Relaxed surfaces of Co2ScBO5 (Pbam)

Miller indices refer to the conventional cell with roughly a = 9.4 Å, b = 12.4 Å, c = 3.1 Å. A slab's termination, or an adsorbate's site, needn't be the most stable one. Unless it was free, the lattice is the bulk crystal's, which may come from another functional.

A (201) slab (16 B, 32 Co, 80 O and 16 Sc atoms), relaxed in r2SCAN:
144
Lattice="11.2148 0 0 0 12.4383 0 0 0 25.2923" pbc="T T F"
O 9.784 3.792 8.148
O 6.982 10.685 8.149
Co 2.693 0.256 8.21
O 1.082 1.128 8.218
O 3.88 1.758 8.164
O 1.238 7.937 8.203
O 4.081 9.123 8.239
O 6.798 5.14 8.322
O 4.164 6.738 8.324
O 9.793 9.58 8.329
O 9.799 12.005 8.356
B 4.721 7.959 8.595
B 10.383 10.787 8.616
Sc 10.373 1.649 8.709
Sc 4.933 4.835 8.739
Co 7.901 3.669 8.807
Co 2.196 6.393 8.766
Sc 10.546 7.669 8.801
Co 7.842 9.113 8.806
Co 2.112 9.505 8.775
Co 7.825 12.288 8.777
B 5.075 1.687 8.884
Co 2.198 2.731 8.912
B 10.809 4.316 8.895
Sc 5.166 10.772 8.87
O 11.151 5.627 9.107
O 5.631 0.452 9.18
O 8.374 1.751 9.203
O 2.875 4.509 9.165
O 5.621 2.874 9.288
O 5.916 8.073 9.316
O 0.4 10.74 9.299
O 3.068 11.282 9.266
O 8.586 7.326 9.371
O 0.339 3.297 9.494
Co 6.914 6.298 9.922
Co 1.038 0.023 10.149
O 10.609 1.04 10.731
O 5.064 5.252 10.736
O 2.183 1.718 10.794
O 7.822 4.501 10.783
O 10.819 8.001 10.769
O 2.367 6.754 10.864
O 2.393 9.141 10.899
O 7.98 9.538 10.912
O 5.184 10.625 10.854
O 7.968 11.916 10.888
Sc 8.604 1.484 11.249
Sc 3.059 4.769 11.233
B 2.966 7.937 11.248
Co 5.948 0.009 11.318
Co 5.978 3.522 11.326
Co 0.337 6.202 11.295
Co 5.978 8.897 11.338
Co 0.372 9.726 11.314
B 8.57 10.73 11.259
Sc 8.864 7.659 11.396
Sc 3.233 11.026 11.412
B 3.363 1.725 11.514
Co 0.366 2.717 11.456
B 8.985 4.502 11.516
O 3.966 0.537 11.86
O 6.7 1.8 11.871
O 3.922 2.932 11.877
O 9.541 3.296 11.888
O 1.15 4.462 11.9
O 9.597 5.691 11.875
O 6.871 7.174 11.945
O 4.139 7.939 11.973
O 9.758 10.709 11.959
O 1.214 11.494 11.954
Co 5.154 6.217 12.603
Co 10.634 12.436 12.689
O 8.917 0.954 13.348
O 0.435 1.72 13.319
O 6.031 4.49 13.334
O 3.359 5.275 13.338
O 0.607 6.756 13.432
O 9.089 8.019 13.421
O 0.652 9.151 13.415
O 6.247 9.515 13.404
O 3.424 10.681 13.392
O 6.191 11.91 13.418
B 1.211 7.944 13.778
Co 4.207 8.937 13.836
B 6.804 10.721 13.776
Sc 6.925 1.439 13.896
Sc 1.341 4.807 13.88
B 1.608 1.717 14.044
Co 9.81 2.678 13.954
Co 4.201 3.507 13.978
B 7.218 4.51 14.034
Co 9.84 6.228 13.974
Sc 7.185 7.704 14.044
Co 9.81 9.741 13.966
Co 4.236 12.421 13.997
Sc 1.515 10.989 14.059
O 2.207 0.535 14.428
O 2.181 2.922 14.393
O 7.809 3.319 14.381
O 10.605 4.406 14.439
O 7.82 5.697 14.404
O 4.97 1.782 14.523
O 2.391 7.937 14.499
O 7.967 10.72 14.51
O 5.179 7.26 14.561
O 10.724 11.471 14.556
Co 3.536 6.243 15.143
Co 8.874 0.079 15.371
O 4.234 9.516 15.799
O 7.203 1.107 15.921
O 9.873 1.854 15.976
O 4.174 4.521 15.993
O 1.506 5.063 16.026
O 10.167 9.093 16.004
O 10.158 6.672 16.112
O 7.414 7.97 16.089
O 1.699 10.728 16.127
O 4.637 11.846 16.185
Sc 10.622 4.553 16.423
B 10.713 7.906 16.408
Co 2.375 8.95 16.38
B 4.979 10.535 16.397
Co 2.378 0.174 16.527
Sc 5.243 1.45 16.491
Co 7.946 2.894 16.486
Co 2.462 3.286 16.517
Co 7.964 6.069 16.516
Co 7.888 9.888 16.485
Sc 5.416 7.868 16.583
Sc 10.856 11.054 16.553
B 11.068 1.74 16.698
B 5.406 4.568 16.676
O 5.99 5.786 16.936
O 0.41 0.519 16.968
O 5.996 3.361 16.964
O 8.99 11.359 16.97
O 3.336 1.718 17.09
O 0.493 2.903 17.053
O 8.806 4.466 17.144
Co 1.88 6.475 17.082
O 3.491 7.348 17.074
O 0.693 7.977 17.128
O 6.005 10.011 17.144

A (201) slab (16 B, 32 Co, 80 O and 16 Sc atoms, net moment 2.1 μB), relaxed in r2SCAN with the first 60 atoms held:
144
Lattice="11.2148 0 0 0 12.4383 0 0 0 24.6236" pbc="T T F"
O 3.976 1.757 10.717
O 9.583 4.462 10.717
O 1.236 0.952 10.76
O 6.843 5.267 10.76
O 4.128 6.761 10.82
O 1.318 8.006 10.815
O 4.125 9.151 10.817
O 9.732 9.506 10.817
O 6.925 10.651 10.815
O 9.736 11.897 10.82
B 4.7 7.958 11.204
B 10.307 10.699 11.204
Co 7.715 0 11.347
Sc 10.436 1.437 11.291
Sc 4.829 4.782 11.291
Co 2.108 6.219 11.347
Co 7.687 8.922 11.328
Co 2.079 9.735 11.328
Co 2.136 2.703 11.366
Co 7.744 3.516 11.366
Sc 10.602 7.656 11.403
Sc 4.994 11.001 11.403
B 5.123 1.739 11.49
B 10.731 4.48 11.49
O 5.695 0.541 11.875
O 8.505 1.787 11.879
O 5.698 2.932 11.877
O 0.091 3.287 11.877
O 2.898 4.432 11.879
O 0.087 5.678 11.875
O 8.587 7.172 11.934
O 2.98 11.486 11.934
O 5.847 7.976 11.977
O 0.24 10.681 11.977
Co 1.233 0 12.646
Co 6.84 6.219 12.646
O 2.226 1.757 13.315
O 7.833 4.462 13.315
O 10.701 0.952 13.358
O 5.094 5.267 13.358
O 2.379 6.761 13.418
O 10.783 8.006 13.413
O 2.375 9.151 13.415
O 7.982 9.506 13.415
O 5.176 10.651 13.413
O 7.986 11.897 13.418
B 2.95 7.958 13.802
B 8.557 10.699 13.802
Co 5.965 0 13.945
Sc 8.686 1.437 13.889
Sc 3.079 4.782 13.889
Co 0.358 6.219 13.945
Co 5.937 8.922 13.926
Co 0.33 9.735 13.926
Co 0.387 2.703 13.964
Co 5.994 3.516 13.964
Sc 8.852 7.656 14.001
Sc 3.245 11.001 14.001
B 3.374 1.739 14.088
B 8.981 4.48 14.088
O 5.722 1.897 8.115
O 0.114 4.322 8.115
O 3.062 7.938 8.108
O 8.67 10.719 8.108
Co 4.648 0.35 8.155
O 2.902 1.08 8.21
O 8.509 5.139 8.21
Co 10.255 5.869 8.155
O 5.86 9.149 8.222
O 0.253 9.508 8.222
O 5.93 6.762 8.326
O 0.323 11.895 8.326
B 6.503 7.987 8.571
B 0.895 10.671 8.571
Co 9.506 9.128 8.732
Co 3.898 9.53 8.732
Sc 1.02 1.35 8.775
Sc 6.627 4.869 8.775
Co 3.961 6.387 8.761
Sc 1.242 7.798 8.831
Sc 6.85 10.859 8.831
Co 9.569 12.271 8.761
B 6.877 1.748 8.857
Co 3.83 2.776 8.886
Co 9.437 3.443 8.886
B 1.269 4.471 8.857
O 7.39 0.509 9.175
O 10.234 1.718 9.177
O 4.627 4.501 9.177
O 1.782 5.71 9.175
O 7.485 2.916 9.275
O 1.878 3.303 9.275
O 10.35 7.324 9.288
O 7.713 8.083 9.261
O 2.106 10.574 9.261
O 4.743 11.333 9.288
Co 8.613 6.276 10.036
Co 3.005 12.381 10.036
O 3.963 0.539 14.426
O 3.975 2.922 14.406
O 9.583 3.297 14.406
O 9.571 5.68 14.426
O 6.745 1.773 14.49
O 1.138 4.446 14.49
O 4.094 7.964 14.55
O 9.701 10.693 14.55
O 6.869 7.212 14.556
O 1.262 11.446 14.556
Co 10.665 0.029 15.422
Co 5.058 6.19 15.422
O 0.384 9.138 15.847
O 5.991 9.519 15.847
O 8.999 1.093 15.896
O 3.391 5.127 15.896
O 0.402 1.782 15.97
O 6.009 4.437 15.97
O 9.148 7.935 16.056
O 3.541 10.723 16.056
O 0.832 6.805 16.15
O 6.44 11.853 16.15
B 1.167 8.118 16.38
B 6.775 10.54 16.38
Co 4.135 0.156 16.504
Sc 7.018 1.445 16.468
Co 9.854 2.89 16.477
Co 4.246 3.329 16.477
Sc 1.411 4.774 16.468
Co 9.742 6.063 16.504
Co 4.1 8.815 16.486
Co 9.707 9.842 16.486
Sc 7.11 7.819 16.577
Sc 1.502 10.838 16.577
B 1.625 1.704 16.657
B 7.232 4.515 16.657
O 2.176 0.473 16.932
O 2.259 2.895 16.94
O 7.866 3.324 16.94
O 7.783 5.746 16.932
O 5.095 1.714 17.029
O 10.702 4.505 17.029
O 5.191 7.365 16.988
O 10.799 11.292 16.988
O 2.228 8.626 17.091
O 7.836 10.032 17.091

A (001) slab (16 B, 32 Co, 80 O and 16 Sc atoms), relaxed in r2SCAN:
144
Lattice="9.3018 0 0 0 12.4383 0 0 0 27.4294" pbc="T T F"
O 0.774 1.731 7.477
O 8.528 10.707 7.477
Co 0 0 7.62
O 8.278 5.027 7.638
O 1.024 7.412 7.638
Co 9.184 3.379 7.728
Co 0.118 9.059 7.728
Co 0 6.219 8.815
O 7.784 0.433 8.948
O 1.518 12.005 8.948
Sc 2.051 1.643 9.022
O 5.684 1.56 9.035
B 7.049 1.612 8.998
O 7.678 2.831 9.021
O 3.285 3.267 8.996
O 1.202 4.383 9.018
B 2.593 4.456 9.014
Sc 6.896 4.895 9.018
Sc 2.406 7.543 9.018
B 6.709 7.982 9.014
O 8.1 8.055 9.018
O 6.017 9.171 8.996
O 1.624 9.607 9.021
B 2.253 10.826 8.998
Sc 7.251 10.796 9.022
O 3.618 10.878 9.035
O 3.231 5.66 9.07
O 6.071 6.778 9.07
Co 4.651 0 9.433
Co 4.636 2.726 10.45
O 5.586 4.409 10.547
Co 4.651 6.219 10.516
O 3.715 8.029 10.547
Co 4.665 9.713 10.45
Co 0 0 10.591
O 3.5 1.012 10.628
O 0.867 1.81 10.6
Co 0 3.57 10.606
O 8.216 5.264 10.559
O 1.086 7.175 10.559
Co 0 8.869 10.606
O 8.435 10.628 10.6
O 5.802 11.427 10.628
O 7.933 0.533 12.138
O 5.848 1.735 12.147
B 7.226 1.728 12.144
O 1.172 4.487 12.145
B 2.562 4.5 12.148
Sc 6.83 4.756 12.115
O 3.26 5.69 12.147
Co 0 6.219 12.122
O 6.042 6.748 12.147
Sc 2.472 7.682 12.115
B 6.74 7.938 12.148
O 8.129 7.951 12.145
B 2.075 10.71 12.144
O 3.454 10.704 12.147
O 1.369 11.906 12.138
Co 4.651 0 12.213
Sc 2.19 1.46 12.186
O 7.914 2.929 12.154
O 3.236 3.301 12.152
O 6.065 9.137 12.152
O 1.387 9.509 12.154
Sc 7.112 10.979 12.186
Co 0 0 13.738
O 3.568 0.954 13.732
O 0.919 1.801 13.736
Co 4.66 2.691 13.693
Co 0.009 3.528 13.737
O 5.57 4.418 13.694
O 8.219 5.265 13.698
Co 4.651 6.219 13.691
O 1.083 7.173 13.698
O 3.732 8.02 13.694
Co 9.293 8.91 13.737
Co 4.642 9.747 13.693
O 8.383 10.637 13.736
O 5.734 11.484 13.732
Sc 6.841 4.76 15.243
Co 0 6.219 15.217
Sc 2.461 7.679 15.243
Co 4.651 0 15.308
O 7.911 0.529 15.282
Sc 2.179 1.463 15.314
O 5.823 1.732 15.284
B 7.213 1.719 15.282
O 7.887 2.918 15.278
O 3.264 3.29 15.275
O 1.197 4.484 15.282
B 2.575 4.491 15.286
O 3.282 5.687 15.291
O 6.019 6.752 15.291
B 6.726 7.948 15.286
O 8.105 7.954 15.282
O 6.038 9.148 15.275
O 1.415 9.521 15.278
B 2.089 10.719 15.282
O 3.478 10.706 15.284
Sc 7.123 10.976 15.314
O 1.391 11.909 15.282
Co 4.651 2.649 16.824
O 5.518 4.409 16.829
O 8.151 5.208 16.802
Co 4.651 6.219 16.839
O 1.151 7.231 16.802
O 3.784 8.029 16.829
Co 4.651 9.789 16.824
Co 0 0 16.913
O 3.565 0.956 16.871
O 0.936 1.81 16.882
O 8.366 10.628 16.882
O 5.737 11.483 16.871
Co 9.287 3.493 16.979
Co 0.014 8.945 16.979
Co 0 6.219 17.997
O 7.882 0.559 18.359
Sc 2.245 1.324 18.411
O 5.853 1.836 18.412
B 7.244 1.763 18.415
O 7.936 2.952 18.433
O 3.027 3.388 18.409
B 2.398 4.607 18.431
Sc 6.702 4.576 18.407
O 1.033 4.659 18.395
B 6.904 7.831 18.431
O 8.268 7.779 18.395
Sc 2.6 7.862 18.407
O 6.275 9.05 18.409
O 1.366 9.486 18.433
O 3.449 10.602 18.412
B 2.058 10.675 18.415
Sc 7.057 11.114 18.411
O 1.42 11.879 18.359
O 3.133 5.786 18.482
O 6.169 6.653 18.482
Co 4.651 0 18.614
Co 4.533 2.84 19.702
Co 4.769 9.598 19.702
O 3.627 1.193 19.791
Co 4.651 6.219 19.809
O 5.675 11.246 19.791
O 5.425 4.488 19.953
O 3.877 7.95 19.953

A (101) slab (16 B, 32 Co, 80 O and 16 Sc atoms), relaxed in r2SCAN with the first 53 atoms held:
144
Lattice="9.8151 0 0 0 12.4383 0 0 0 26.7276" pbc="T T F"
O 4.217 6.761 11.195
O 4.213 9.151 11.193
B 4.87 7.958 11.415
Sc 5.017 4.782 11.464
Sc 5.207 11.001 11.528
B 5.354 1.739 11.578
O 6.007 0.541 11.797
O 6.011 2.932 11.799
O 1.412 0.952 11.903
O 1.506 8.006 11.934
O 6.182 7.976 11.856
Co 2.441 2.703 12.249
Co 2.408 6.219 12.238
Co 7.316 6.219 12.238
Co 2.376 9.735 12.227
O 3.311 4.432 12.542
O 8.45 4.462 12.62
O 3.404 11.486 12.574
O 8.621 9.506 12.678
O 8.625 11.897 12.679
Sc 9.425 1.437 12.948
B 9.278 10.699 12.899
Sc 9.615 7.656 13.012
B 9.762 4.48 13.062
O 0.604 3.287 13.283
O 0.6 5.678 13.282
O 0.774 10.681 13.341
O 5.82 5.267 13.387
O 5.914 10.651 13.419
Co 1.909 0 13.723
Co 6.816 0 13.723
Co 6.849 3.516 13.733
Co 6.784 8.922 13.712
O 7.719 1.787 14.026
O 3.043 1.757 14.105
O 7.812 7.172 14.058
O 3.218 6.761 14.163
O 3.214 9.151 14.162
Sc 4.018 4.782 14.433
B 3.87 7.958 14.383
B 4.355 1.739 14.546
Sc 4.207 11.001 14.497
O 5.007 0.541 14.766
O 5.011 2.932 14.767
O 5.182 7.976 14.825
O 0.413 0.952 14.871
O 0.506 8.006 14.903
Co 1.441 2.703 15.218
Co 1.409 6.219 15.207
Co 6.316 6.219 15.207
Co 1.376 9.735 15.196
O 2.311 4.432 15.511
O 2.405 11.486 15.542
O 8.035 10.713 7.505
O 7.785 5.022 7.665
O 4.937 9.219 7.937
Co 8.606 0.013 7.983
Co 8.594 3.365 8.041
Co 8.743 9.017 8
O 9.444 1.706 8.064
O 4.766 1.881 8.056
Co 3.901 0.21 8.341
O 5.248 6.831 8.276
O 9.511 7.359 8.315
B 5.689 8.123 8.31
O 6.636 0.436 8.386
B 6.093 1.707 8.408
Sc 6.047 4.934 8.522
Sc 6.321 10.657 8.546
O 6.781 2.833 8.789
O 6.935 8.473 8.835
O 2.523 7.971 8.95
O 2.41 0.965 9.14
Co 8.402 6.123 9.188
Co 3.483 6.374 9.274
Co 3.388 9.576 9.254
Co 3.457 2.763 9.402
O 4.255 4.505 9.504
O 4.43 11.317 9.548
O 9.478 4.396 9.728
O 9.676 11.936 9.739
Sc 0.579 1.51 9.826
O 9.643 9.561 9.805
Sc 0.837 7.654 9.931
B 0.513 10.734 9.943
B 0.988 4.482 10.095
O 1.672 3.29 10.276
O 1.616 5.681 10.294
O 1.847 10.69 10.305
O 6.801 5.228 10.406
O 6.944 10.702 10.47
Co 7.832 3.499 10.793
Co 7.781 8.899 10.781
Co 2.844 12.411 10.839
Co 7.864 12.412 10.787
O 8.69 1.762 11.042
O 8.764 7.165 11.112
O 4.041 1.748 11.167
O 7.387 4.487 15.616
O 7.59 9.529 15.643
O 7.574 11.925 15.676
Sc 8.424 1.438 15.883
B 8.241 10.725 15.861
B 8.712 4.517 15.986
Sc 8.645 7.713 15.956
O 9.39 3.327 16.153
O 9.377 5.706 16.207
O 4.792 5.257 16.325
O 9.562 10.712 16.257
O 4.916 10.688 16.404
Co 5.75 0.021 16.754
Co 0.913 0.068 16.771
Co 5.719 8.969 16.78
Co 5.778 3.499 16.89
O 1.994 1.834 17.107
O 6.731 1.751 17.104
O 6.918 7.309 17.101
O 2.359 9.079 17.086
O 2.198 6.675 17.194
Sc 2.868 4.645 17.386
B 2.916 7.857 17.36
Sc 3.125 11.044 17.424
B 3.333 1.749 17.497
O 3.964 0.541 17.638
O 3.999 2.943 17.692
O 9.273 1.137 17.8
O 4.231 7.794 17.785
Co 5.414 6.274 17.877
O 9.475 8.005 17.856
Co 0.243 2.961 18.126
Co 0.282 6.086 18.174
Co 0.244 9.935 18.171
O 1.43 11.387 18.325
O 1.273 4.485 18.539
O 6.306 4.71 18.562
O 6.39 9.488 18.698
Sc 7.648 1.346 18.79
Sc 7.808 7.942 18.886
O 7.061 11.834 18.908
B 7.622 4.662 19.001
B 7.3 10.49 19.023
O 8.215 3.407 19.113
O 8.295 5.862 19.233
O 8.513 9.921 19.433

A (111) slab (16 B, 32 Co, 80 O and 16 Sc atoms), relaxed in r2SCAN:
144
Lattice="9.8151 0 0 0.9997 12.7876 0 0 0 27.1643" pbc="T T F"
Sc 1.51 6.998 7.645
O 0.8 8.823 7.632
B 1.469 9.962 8.096
O 10.608 11.16 8.123
O 3.526 12.704 8.057
O 5.16 5.851 8.4
O 9.756 6.283 8.405
O 7.887 9.812 8.537
Co 8.763 8.139 8.581
O 2.75 9.835 8.554
Sc 0.684 0.097 8.844
Co 3.247 1.547 8.795
B 5.837 6.924 8.824
O 5.248 8.167 9.003
O 4.12 3.15 9.083
O 1.345 2.047 9.161
O 9.26 3.41 9.213
Co 3.641 5.006 9.161
O 7.217 6.848 9.164
Co 8.901 11.299 9.227
O 2.492 6.775 9.262
Co 3.88 11.358 9.324
Co 8.111 5.047 9.406
B 0.787 3.269 9.457
Sc 6.293 9.776 9.701
O 8.689 0.338 9.849
Co 3.45 8.446 9.911
O 1.565 4.279 9.997
O 4.106 0.179 10.155
Co 7.968 2.15 10.166
O 6.871 3.81 10.312
Sc 0.781 6.174 10.407
O 7.103 11.692 10.359
B 5.451 0.115 10.476
O 9.664 8.118 10.505
O 2.362 12.141 10.632
O 4.427 10.129 10.801
O 6.091 1.248 10.913
Sc 5.05 3.129 10.858
B 10.328 9.234 10.976
O 9.67 10.451 11.041
O 4.214 5.091 11.246
O 8.826 5.576 11.302
Co 7.794 7.307 11.336
Co 2.532 0.828 11.41
O 1.829 9.108 11.361
O 6.933 9.054 11.44
B 4.87 6.218 11.701
O 4.206 7.432 11.744
Sc 10.356 12.382 11.698
O 3.308 2.51 11.943
Co 2.415 4.305 12.082
O 6.187 6.16 12.127
Co 7.832 10.724 12.15
O 8.472 2.494 12.197
Co 7.301 4.332 12.202
Co 2.891 10.708 12.157
O 1.528 6.11 12.279
O 0.65 1.238 12.478
Sc 5.179 9.137 12.55
B 9.802 2.446 12.571
Co 2.399 7.742 12.917
O 8.699 12.396 12.876
Co 6.837 1.369 12.978
O 5.799 3.118 13.029
O 0.638 3.572 13.023
O 4.022 12.299 12.958
Sc 9.618 5.532 13.308
O 6.013 10.991 13.265
B 5.353 12.201 13.339
O 8.632 7.428 13.372
O 1.392 11.406 13.453
O 3.425 9.345 13.711
O 5 0.535 13.792
B 9.279 8.551 13.825
Sc 4.014 2.432 13.857
O 8.619 9.76 13.899
O 3.179 4.391 14.141
O 7.833 4.845 14.136
Co 1.418 0.221 14.247
Co 6.795 6.595 14.186
O 0.795 8.452 14.206
O 5.932 8.355 14.289
B 3.83 5.518 14.593
Sc 9.453 11.614 14.615
O 3.167 6.725 14.687
O 2.289 1.853 14.886
O 7.445 1.804 15.037
Co 6.332 3.631 14.962
O 5.16 5.47 14.967
Co 1.926 10.043 15.007
Co 6.8 10.027 15.015
Co 1.402 3.659 15.083
O 0.509 5.453 15.221
O 9.426 0.532 15.42
B 8.762 1.746 15.464
Sc 4.276 8.369 15.466
O 7.698 11.698 15.725
Co 5.838 0.657 15.828
Co 1.285 7.136 15.754
O 2.988 11.643 15.803
O 4.806 2.388 15.862
O 9.418 2.873 15.918
O 4.962 10.3 16.124
B 4.304 11.517 16.189
Sc 8.582 4.834 16.307
O 7.541 6.716 16.251
O 10.204 10.622 16.363
O 2.455 8.61 16.532
B 8.181 7.849 16.688
O 4.968 12.634 16.659
Sc 3.036 1.79 16.757
O 7.529 9.059 16.805
O 6.761 4.154 16.853
Co 5.664 5.813 16.998
O 9.527 7.785 17.009
O 2.253 3.684 17.167
O 4.943 7.626 17.315
Co 1.367 12.305 17.253
Sc 8.339 10.975 17.463
B 3.03 4.694 17.707
Co 5.521 2.916 17.758
Co 0.937 9.393 17.84
O 1.325 1.188 17.903
Co 5.731 9.452 17.937
O 6.416 1.116 18.001
Co 9.991 2.958 18.004
O 4.372 4.553 17.951
O 2.472 5.917 18.003
O 9.512 4.813 18.082
O 9.383 12.584 18.162
B 7.795 1.04 18.34
Sc 3.134 7.866 18.32
Co 0.571 6.416 18.37
O 2.067 10.917 18.611
O 6.745 10.94 18.627
Co 5.869 12.612 18.584
O 3.877 1.681 18.759
O 8.473 2.113 18.764
O 4.023 9.592 19.041
O 1.29 8.047 19.107
B 3.347 10.789 19.068
Sc 2.307 0.965 19.519
O 4.016 11.928 19.532
